Relaxed structures: MnTiCl6

In MnTiCl6, every Mn atom was replaced by Mg or Co. Each began in the structure of MnTiCl6, and the atoms and the lattice relaxed within its symmetry.

MgTiCl6 (R-3), relaxed in HSE06 (VASP):
{"group": "R-3", "cell": {"a": 6.181, "c": 16.617}, "sites": [["Cl", "18f", 0.0146, 0.3172, 0.5806], ["Mg", "3a", 0, 0, 0], ["Ti", "3b", 0, 0, 0.5]]}

MgTiCl6 (R-3), relaxed in r2SCAN (VASP):
{"group": "R-3", "cell": {"a": 6.124, "c": 16.631}, "sites": [["Cl", "18f", 0.0084, 0.3188, 0.5809], ["Mg", "3a", 0, 0, 0], ["Ti", "3b", 0, 0, 0.5]]}

CoTiCl6 (R-3), spin-polarized, relaxed in PBEsol (VASP):
{"group": "R-3", "cell": {"a": 5.955, "c": 16.004}, "sites": [["Cl", "18f", 0.0038, 0.6533, 0.2499], ["Co", "3a", 0, 0, 0], ["Ti", "3b", 0, 0, 0.5]]}

CoTiCl6 (R-3), spin-polarized, relaxed in r2SCAN (VASP):
{"group": "R-3", "cell": {"a": 6.048, "c": 16.297}, "sites": [["Cl", "18f", 0.0078, 0.3537, 0.2491], ["Co", "3a", 0, 0, 0], ["Ti", "3b", 0, 0, 0.5]]}

CoTiCl6 (R-3), held on the lattice of MnTiCl6, spin-polarized, relaxed in HSE06 (VASP):
{"group": "R-3", "cell": {"a": 6.208, "c": 16.722}, "sites": [["Cl", "18f", 0.0133, 0.3696, 0.2477], ["Co", "3a", 0, 0, 0], ["Ti", "3b", 0, 0, 0.5]]}

CoTiCl6 (R-3), held on the lattice of MnTiCl6, spin-polarized, relaxed in PBEsol (VASP):
{"group": "R-3", "cell": {"a": 6.045, "c": 16.412}, "sites": [["Cl", "18f", 0.004, 0.6424, 0.2493], ["Co", "3a", 0, 0, 0], ["Ti", "3b", 0, 0, 0.5]]}

CoTiCl6 (R-3), held on the lattice of MnTiCl6, spin-polarized, relaxed in r2SCAN (VASP):
{"group": "R-3", "cell": {"a": 6.129, "c": 16.677}, "sites": [["Cl", "18f", 0.0079, 0.3629, 0.2485], ["Co", "3a", 0, 0, 0], ["Ti", "3b", 0, 0, 0.5]]}
